Relaxed structures: amorphous Ge17Te63Se20

A learned potential made each cell by melting and quenching, and DFT then relaxed it at 0 K.

A cell of the glass, with its volume free (17 Ge, 20 Se and 63 Te atoms), relaxed in r2SCAN+rVV10:
100
Lattice="15.1324 0 0 0 15.1324 0 0 0 15.1324" pbc="T T T"
Te 9.092 4.989 0.055
Te 11.15 2.779 0.246
Te 10.422 11.877 0.486
Te 5.353 0.084 0.66
Te 9.992 9.143 0.717
Te 4.516 4.009 0.789
Te 1.645 7.633 1.05
Te 14.81 0.318 1.641
Ge 1.648 13.762 1.758
Te 6.971 8.06 1.869
Te 3.962 10.991 1.945
Te 1.205 11.187 1.856
Ge 12.754 12.049 1.891
Te 14.661 6.313 2.288
Te 7.272 2.777 2.45
Te 2.515 3.001 2.538
Te 8.09 12.624 2.538
Ge 4.095 0.926 2.801
Te 4.685 6.614 2.8
Te 11.358 2.111 2.982
Te 9.645 6.108 3.009
Te 13.151 8.47 3.327
Se 12.002 13.841 3.507
Te 11.966 4.671 3.79
Se 2.827 14.303 3.789
Se 5.965 1.496 4.237
Ge 9.994 12.906 4.238
Te 7.886 4.877 4.748
Te 6.084 12.889 4.672
Te 14.706 1.889 4.872
Te 4.583 8.656 4.866
Se 10.25 10.668 5.124
Te 7.257 9.339 5.245
Te 4.681 4.345 5.434
Ge 14.017 9.085 5.678
Se 1.244 8.89 5.754
Te 9.142 1.583 5.953
Se 13.753 11.404 6.188
Ge 9.296 14.137 6.244
Te 0.566 14.911 6.301
Te 8.268 7.053 6.589
Te 0.258 3.8 6.831
Se 7.351 12.908 6.904
Ge 11.529 11.39 6.983
Te 4.694 6.628 7.09
Te 3.43 2.559 7.276
Se 13.165 7.481 7.265
Te 2.872 11.923 7.275
Te 5.266 0.375 7.595
Te 11.922 4.138 7.609
Se 10.937 13.529 7.845
Ge 1.311 8.705 8.147
Se 14.054 0.141 8.223
Te 7.818 2.38 8.33
Te 3.714 9.57 8.676
Te 9.508 4.703 8.75
Ge 14.891 2.241 8.946
Se 11.062 10.126 8.93
Te 3.555 13.886 9.066
Te 0.87 6.352 9.208
Ge 13.076 8.918 9.158
Te 5 4.841 9.421
Se 15.045 10.228 9.384
Te 7.575 8.839 9.507
Te 12.99 3.514 10.164
Te 6.154 11.152 10.2
Te 10.175 0.847 10.307
Se 1.726 2.038 10.294
Te 8.089 13.084 10.642
Te 3.2 6.716 10.665
Te 6.743 6.605 10.975
Se 12.662 7.597 11.094
Se 0.483 13.531 11.333
Te 6.39 1.883 11.573
Se 12.896 11.5 11.822
Te 12.127 14.801 11.785
Ge 0.823 0.596 12.035
Ge 8.899 1.934 12.334
Te 1.729 9.228 12.274
Te 9.881 4.34 12.548
Ge 12.278 9.404 12.688
Te 13.715 1.733 12.845
Te 5.899 4.243 13.04
Te 14.413 5.656 13.08
Te 9.799 8.731 13.129
Te 6.993 13.825 13.147
Ge 14.872 12.041 13.319
Se 3.218 12.508 13.276
Se 3.898 8.777 13.608
Se 2.506 1.049 13.661
Te 2.859 4.611 13.68
Ge 0.213 7.918 14.033
Te 7.023 11.287 14.29
Te 6.911 6.991 14.444
Ge 4.452 10.937 14.521
Te 9.271 0.676 14.615
Se 13.502 9.251 14.739
Ge 3.106 14.248 14.903
Te 13.275 13.905 15.05
Te 0.363 4.031 15.051

A cell of the glass, with its volume free (17 Ge, 20 Se and 63 Te atoms), relaxed in r2SCAN+rVV10:
100
Lattice="15.1866 0 0 0 15.1866 0 0 0 15.1866" pbc="T T T"
Ge 10.401 1.508 0.182
Te 8.633 7.251 0.516
Te 6.827 9.704 0.58
Se 12.359 0.297 0.815
Te 2.112 0.974 0.879
Te 0.029 4.836 0.852
Te 4.68 6.465 0.937
Te 11.869 7.618 1.034
Te 12.759 11.364 1.096
Se 14.777 12.981 1.086
Te 14.756 8.057 1.245
Te 5.507 14.355 1.216
Se 8.701 2.331 1.654
Ge 5.228 11.735 1.783
Ge 11.559 13.535 1.949
Se 2.834 11.464 2.138
Te 3.997 4.154 2.171
Te 8.994 13.337 2.208
Te 9.94 4.174 2.849
Ge 7.711 9.631 3.048
Te 1.262 4.376 3.232
Te 10.223 10.333 3.27
Te 3.551 8.122 3.38
Ge 14.662 13.536 3.404
Se 11.216 7.939 3.487
Te 0.792 0.68 3.602
Se 7.707 7.325 3.653
Te 6.359 11.625 4.198
Se 12.437 13.705 4.192
Ge 2.531 12.336 4.289
Te 6.556 0.505 4.465
Te 11.584 2.526 4.471
Te 13.173 4.875 4.619
Ge 5.534 6.982 4.598
Se 2.898 14.717 4.552
Te 9.252 14.9 4.554
Te 5.662 4.372 4.684
Te 14.951 7.593 4.946
Se 0.29 11.856 4.866
Te 2.182 8.761 5.75
Te 2.667 2.536 6.313
Te 4.064 11.58 6.272
Se 5.741 8.184 6.663
Se 9.974 11.936 6.671
Te 10.01 7.85 6.866
Te 13.64 1.514 6.962
Ge 14.117 4.094 6.964
Te 1.442 4.848 7.047
Te 5.783 0.843 7.057
Te 13.803 8.884 7.13
Te 7.255 4.455 7.28
Se 9.662 0.486 7.576
Ge 7.606 7.007 7.554
Te 1.816 15.153 7.765
Te 6.398 13.481 8.109
Te 10.49 4.283 8.216
Ge 10.011 10.077 8.211
Te 1.901 12.205 8.198
Ge 10.495 13.571 8.322
Ge 11.454 1.887 8.404
Se 12.904 13.523 8.356
Te 13.016 4.881 9.224
Te 14.892 7.412 9.248
Te 7.833 10.188 9.631
Te 12.201 10.515 9.615
Te 1.887 9.194 9.681
Te 4.365 8.089 9.772
Se 7.533 7.628 9.896
Te 4.205 3.082 10.02
Te 3.964 12.378 10.225
Te 0.842 0.365 10.29
Te 2.14 4.812 10.279
Ge 13.505 14.794 10.34
Ge 7.478 14.197 10.389
Se 7.285 1.392 10.461
Se 9.603 13.052 10.497
Te 6.437 4.669 10.573
Se 11.829 1.272 10.685
Te 11.892 8.336 11.235
Te 15.038 11.331 11.682
Ge 2.444 11.547 12.233
Te 6.304 12.776 12.383
Te 5.13 8.623 12.529
Ge 8.051 1.929 12.648
Te 9.404 4.154 12.623
Te 13.491 13.435 12.583
Te 14.616 5.488 12.818
Te 10.23 9.678 12.983
Te 2.262 5.293 13.098
Te 5.477 5.496 13.236
Se 8.719 7.632 13.171
Te 3.759 1.377 13.355
Se 2.918 9.423 13.413
Te 14.293 8.099 13.696
Te 9.083 15.071 13.812
Se 2.46 13.177 13.976
Ge 4.637 14.142 13.968
Te 11.64 3.371 14.06
Te 6.026 2.744 14.294
Te 15.169 2.156 14.913

A cell of the glass, with its volume free (17 Ge, 20 Se and 63 Te atoms), relaxed in r2SCAN+rVV10:
100
Lattice="15.1554 0 0 0 15.1554 0 0 0 15.1554" pbc="T T T"
Te 10.291 0.53 0.021
Te 2.14 1.995 0.064
Se 2.092 8.68 0.063
Te 12.3 4.326 0.414
Te 14.217 8.285 0.395
Te 11.619 7.364 0.458
Ge 4.269 9.543 0.505
Ge 7.56 7.979 0.756
Te 5.935 13.443 0.87
Se 13.854 0.111 1.022
Te 10.933 10.254 1.103
Te 4.598 1.783 1.223
Te 7.792 3.377 1.441
Se 10.388 13.459 1.443
Se 5.398 7.83 1.711
Te 3.727 11.774 1.746
Ge 15.089 13.369 1.927
Ge 0.549 1.295 2.001
Se 2.713 5.366 2.4
Se 8.981 7.264 2.553
Te 10.599 1.915 2.975
Ge 4.282 3.668 3.04
Te 14.865 7.238 3.064
Se 1.576 14.634 3.152
Te 14.48 3.18 3.303
Ge 9.612 9.547 3.301
Se 7.453 10.682 3.257
Se 13.665 12.105 3.285
Ge 12.139 14.119 3.327
Te 8.753 14.93 3.428
Te 6.637 4.61 3.65
Te 12.259 6.527 3.788
Ge 1.479 4.377 4.187
Te 1.013 9.658 4.291
Se 3.076 2.76 4.91
Te 10.283 12.626 4.903
Te 5.727 13.767 5.206
Se 4.334 6.918 5.325
Te 11.189 9.946 5.331
Te 11.232 2.335 5.675
Te 6.831 11.281 5.671
Te 2.835 11.648 5.727
Te 7.462 0.728 5.802
Te 8.013 7.523 5.751
Ge 2.267 8.023 5.938
Te 9.755 5.404 6.184
Te 0.61 5.934 6.181
Te 13.011 0.274 6.253
Te 12.327 6.321 6.65
Te 1.233 13.766 6.737
Te 0.101 1.801 6.969
Te 9.398 13.85 7.53
Ge 5.026 6.651 7.592
Se 4.485 0.985 7.811
Se 5.763 4.378 7.835
Te 3.091 9.711 7.839
Te 7.082 8.137 8.236
Te 13.233 12.455 8.284
Te 14.455 10.04 8.387
Se 2.13 3.882 8.489
Ge 2.972 14.463 8.567
Te 9.38 2.837 8.675
Te 13.576 2.656 9.069
Te 10.612 11.972 9.24
Se 4.25 12.571 9.301
Te 10.937 8.598 9.376
Te 3.191 7.064 9.465
Ge 3.469 2.217 9.573
Te 11.911 6.042 9.87
Te 14.689 6.72 9.91
Te 8.77 0.508 10.089
Ge 0.302 4.205 10.07
Ge 6.142 4.611 10.181
Se 2.002 0.537 10.396
Te 8.692 4.548 10.731
Te 7.681 10.672 10.735
Ge 0.238 10.595 10.814
Se 0.595 12.961 10.883
Te 5.356 6.913 11.239
Ge 2.847 12.286 11.232
Se 5.029 2.797 11.266
Te 11.238 15 11.27
Se 2.459 9.982 11.621
Te 9.747 9.214 11.87
Te 12.303 2.282 11.958
Te 1.107 3.538 12.445
Te 7.986 13.101 12.408
Te 13.553 9.902 12.599
Se 3.726 13.635 12.973
Te 5.57 9.911 13.408
Te 2.487 6.652 13.628
Ge 5.715 12.544 13.61
Te 10.442 3.492 13.781
Te 7.796 6.4 13.813
Te 13.437 12.289 13.913
Te 15.07 5.588 14.038
Te 7.692 0.345 14.288
Te 6.067 4.388 14.67
Te 8.393 10.28 14.934
Te 0.893 12.089 15.066

A cell of the glass, with its volume free (17 Ge, 20 Se and 63 Te atoms), relaxed in r2SCAN+rVV10:
100
Lattice="15.0641 0 0 0 15.0641 0 0 0 15.0641" pbc="T T T"
Te 0.839 2.416 0.039
Te 11.922 4.6 0.25
Te 1.558 6.86 0.18
Te 7.246 4.772 0.739
Se 12.165 0.74 0.811
Ge 10.437 2.419 0.766
Ge 13.106 11.286 0.967
Te 6.141 1.045 1.136
Te 3.384 3.221 1.249
Te 4.504 11.717 1.242
Te 10.543 11.772 1.225
Se 7.928 14.196 1.27
Te 2.051 12.834 1.958
Te 10.266 6.018 2.243
Te 14.172 4.75 2.284
Te 3.942 9.168 2.495
Se 9.294 2.423 2.938
Te 11.553 14.172 2.902
Ge 9.111 0.041 3.103
Te 5.478 5.186 3.088
Te 6.681 8.289 3.514
Te 0.072 8.659 3.626
Te 13.731 11.037 3.554
Se 14.361 1.306 3.726
Te 5.351 0.963 3.827
Te 12.567 6.688 3.775
Te 1.507 5.195 3.995
Te 1.83 1.331 4.086
Te 7.604 10.914 4.052
Te 10.926 9.3 4.518
Te 1.968 13.654 4.58
Te 9.137 7.124 4.707
Te 2.413 9.851 4.689
Te 6.356 3.404 4.994
Te 8.118 13.903 5.265
Te 4.715 12.11 5.796
Te 11.238 2.627 5.89
Ge 13.616 1.497 5.984
Te 10.823 13.515 6.001
Ge 1.189 4.825 6.535
Te 7.002 10.736 6.733
Se 13.88 14.264 6.763
Se 4.043 0.796 7.042
Se 14.744 6.593 7.058
Se 3.983 7.851 7.08
Te 7.258 5.755 7.283
Se 7.958 1.624 7.359
Te 10.325 9.203 7.36
Te 0.289 2.537 7.554
Te 11.206 4.719 7.661
Se 0.772 10.044 7.821
Ge 4.089 13.585 7.865
Te 3.269 4.111 8.024
Ge 10.666 11.75 7.97
Ge 4.895 6.093 8.412
Ge 5.923 1.027 8.487
Ge 7.815 3.616 8.735
Ge 2.462 8.634 8.725
Se 1.944 13.635 8.982
Ge 13.096 14.17 9.034
Se 12.722 11.832 9.196
Se 11.232 0.538 9.343
Ge 14.659 6.248 9.395
Se 8.912 12.325 9.467
Se 5.83 13.947 9.493
Ge 1.527 11.395 9.688
Se 5.814 2.974 9.918
Se 12.788 7.624 10.049
Se 3.623 10.307 10.024
Te 9.95 4.094 10.12
Te 14.426 3.838 10.386
Se 1.573 7.184 10.389
Te 9.327 8.229 10.396
Te 6.678 9.016 10.415
Ge 9.798 14.244 10.651
Te 14.831 14.789 10.863
Te 5.461 6.612 10.953
Se 7.931 0.415 11.193
Te 14.956 10.762 11.659
Te 10.24 10.419 11.93
Te 2.944 4.253 12.151
Te 12.175 6.486 12.301
Te 4.036 1.765 12.406
Te 14.64 5.344 12.763
Te 10.823 13.46 12.941
Ge 13.207 14.524 12.923
Te 8.223 4.205 12.969
Te 6.907 12.021 13.031
Te 13.111 1.996 13.451
Te 3.012 8.507 13.462
Te 9.008 1.699 13.666
Te 2.01 0.314 13.764
Te 1.663 10.916 13.758
Te 5.145 13.841 14.022
Te 10.339 9.301 14.531
Ge 3.482 5.182 14.603
Te 13.194 9.068 14.649
Te 5.606 6.814 14.773
Te 14.476 13.339 14.947
Te 7.125 10.165 15.051

A cell of the glass, with its volume free (17 Ge, 20 Se and 63 Te atoms), relaxed in r2SCAN+rVV10:
100
Lattice="15.0802 0 0 0 15.0802 0 0 0 15.0802" pbc="T T T"
Se 14.719 0.262 0.052
Se 11.804 2.235 0.241
Ge 3.771 5.758 0.341
Te 1.623 11.497 0.526
Te 7.652 0.153 0.559
Te 8.015 11.438 0.7
Se 0.956 3.043 0.783
Te 3.041 13.747 1.024
Te 9.948 3.441 1.5
Te 10.119 14.525 1.48
Se 5.66 6.38 1.613
Te 10.618 6.98 1.627
Ge 11.504 9.51 1.763
Te 1.689 5.33 1.891
Te 14.124 9.74 2.135
Te 12.978 5.777 2.339
Ge 14.739 15.019 2.372
Te 4.154 9.951 2.602
Se 13.041 13.382 2.835
Te 3.891 2.922 3.074
Se 1.855 14.415 3.215
Ge 8.309 10.699 3.261
Te 5.689 0.897 3.562
Se 13.804 1.761 3.608
Ge 5.34 5.047 3.576
Se 10.675 10.868 3.571
Se 7.606 8.472 3.704
Te 2.54 8.023 3.926
Se 9.983 0.226 4.049
Ge 12.341 0.009 4.345
Te 7.795 4.484 4.284
Te 13.339 7.447 4.515
Te 4.432 11.88 4.561
Te 7.173 12.665 4.563
Te 0.664 11.772 4.978
Te 0.48 5.755 5.182
Te 4.515 6.744 5.471
Te 11.971 3.703 5.901
Te 4.63 0.086 6.009
Ge 8.061 8.324 6.071
Te 0.35 14.351 6.189
Te 13.661 10.63 6.375
Se 12.933 14.524 6.607
Te 2.639 4.145 6.672
Te 7.629 5.78 6.701
Te 9.688 2.333 6.85
Te 10.488 8.708 6.983
Te 6.389 9.944 7.345
Te 0.486 2.434 7.374
Te 10.269 11.389 7.47
Te 6.885 0.464 7.565
Te 14.403 6.798 7.824
Ge 12.605 4.903 8.112
Te 2.39 8.179 8.276
Te 4.053 11.971 8.55
Ge 1.843 5.47 8.914
Te 14.785 11.082 8.867
Ge 8.25 10.786 9.016
Se 10.681 5.89 9.106
Ge 5.159 7.729 9.116
Te 10.349 1.04 9.17
Te 5.925 2.512 9.168
Te 2.83 14.57 9.162
Te 1.186 1.842 10.036
Se 13.232 3.502 9.955
Te 7.867 6.81 10.088
Se 7.462 12.803 10.072
Te 14.399 14.255 10.227
Te 4.222 5.284 10.482
Te 13.911 7.625 10.607
Te 12.706 11.991 10.615
Ge 1.35 8.295 10.684
Ge 11.174 4.327 10.845
Ge 3.803 11.021 10.918
Se 9.533 2.588 11.028
Te 9.02 9.289 11.053
Se 5.194 9.143 11.181
Ge 4.04 14.966 11.468
Te 6.271 1.277 11.565
Se 1.552 10.47 11.654
Te 12.837 0.726 11.978
Ge 2.603 6.594 12.046
Te 8.755 12.2 12.168
Se 0.89 4.99 12.564
Te 6.873 6.007 12.635
Te 4.531 12.747 12.764
Te 2.053 0.756 12.982
Te 11.342 13.755 12.952
Te 11.201 5.671 13.067
Te 13.489 10.083 13.12
Ge 2.081 3.265 13.742
Se 3.493 7.643 13.997
Se 4.334 3.814 14.165
Te 8.228 7.755 14.183
Te 13.164 4.184 14.295
Te 14.474 12.816 14.316
Te 10.915 10.5 14.422
Te 6.235 9.733 14.612
Te 7.935 2.864 14.871
Te 14.462 8.139 15.044

A cell of the glass, with its volume free (17 Ge, 20 Se and 63 Te atoms), relaxed in r2SCAN+rVV10:
100
Lattice="15.1815 0 0 0 15.1815 0 0 0 15.1815" pbc="T T T"
Te 15.068 6.663 0.348
Se 1.497 3.082 0.391
Ge 5.117 3.36 0.415
Ge 11.131 7.977 0.439
Te 5.478 12.184 0.556
Te 12.036 5.527 0.723
Te 1.297 10.625 0.695
Ge 5.025 14.677 1.142
Te 12.668 9.913 1.219
Se 9.199 12.446 1.209
Ge 7.178 2.34 1.432
Se 9.093 8.426 1.594
Se 15.036 12.561 1.563
Te 5.454 6.448 1.721
Te 11.519 14.512 1.815
Ge 3.286 2.386 1.889
Te 13.396 1.455 2.029
Ge 10.264 10.496 2.031
Se 6.974 0.13 2.344
Se 3.055 15.179 2.348
Te 4.27 8.662 2.805
Te 8.578 3.959 2.93
Te 0.662 7.148 2.973
Te 6.347 10.298 3.654
Te 12.332 6.49 3.813
Te 14.668 4.941 4.124
Te 6.441 5.261 4.074
Te 0.389 13.067 4.061
Te 2.561 3.428 4.166
Ge 10.96 14.118 4.345
Te 10.186 10.65 4.677
Te 14.053 1.189 4.768
Te 1.568 10.731 4.919
Se 12.285 12.141 4.916
Te 8.495 13.426 5.036
Te 4.683 13.235 5.241
Te 4.933 2.493 5.258
Te 11.371 1.31 5.472
Se 8.033 0.758 5.585
Te 14.47 9.334 5.628
Te 3.414 6.628 5.665
Te 10.568 5.804 5.808
Te 6.886 8.913 6.013
Te 4.111 0.342 6.751
Te 4.267 9.045 6.889
Te 11.08 8.154 7.227
Te 15.094 13.416 7.445
Te 8.351 3.617 7.773
Ge 14.475 10.859 7.779
Te 4.751 12.222 7.795
Ge 8.675 1.013 7.873
Te 1.098 1.567 7.861
Te 2.807 5.112 7.889
Te 8.204 11.653 8.086
Te 11.064 0.037 8.312
Te 13.758 2.797 8.284
Te 0.457 6.667 8.462
Ge 2.184 12.606 8.556
Te 10.711 4.163 9.098
Te 1.412 10.156 9.234
Te 12.288 10.644 9.22
Se 7.094 0.2 9.427
Te 12.755 7.939 9.557
Te 4.486 7.362 9.715
Se 8.551 9.783 9.828
Te 14.47 4.726 10.089
Ge 8.213 13.383 10.053
Ge 1.177 0.536 10.27
Se 2.66 13.881 10.55
Se 8.547 6.703 10.787
Se 4.609 9.754 10.77
Te 10.67 13.693 10.823
Se 14.102 15.172 10.807
Te 5.966 3.631 11.287
Te 10.002 2.795 11.396
Ge 6.824 10.283 11.391
Te 2.206 2.579 11.512
Te 0.099 11.543 11.722
Se 6.637 12.657 11.703
Ge 8.24 4.638 11.991
Te 4.481 5.78 12.123
Te 1.321 7.451 12.075
Te 14.267 9.032 12.364
Ge 8.639 7.566 12.98
Te 12.265 5.523 13.072
Ge 14.207 14.736 13.14
Te 13.965 3.342 13.187
Se 10.887 8.361 13.263
Se 7.25 9.391 13.563
Se 13.57 12.517 13.619
Te 8.093 14.966 13.645
Ge 2.213 1.582 13.902
Te 10.163 13.159 13.89
Te 4.852 1.051 14.142
Te 12.418 1.203 14.115
Se 1.197 14.64 14.08
Se 8.239 5.579 14.219
Te 3.233 11.686 14.229
Te 2.41 7.63 14.619
Te 9.038 2.144 14.744
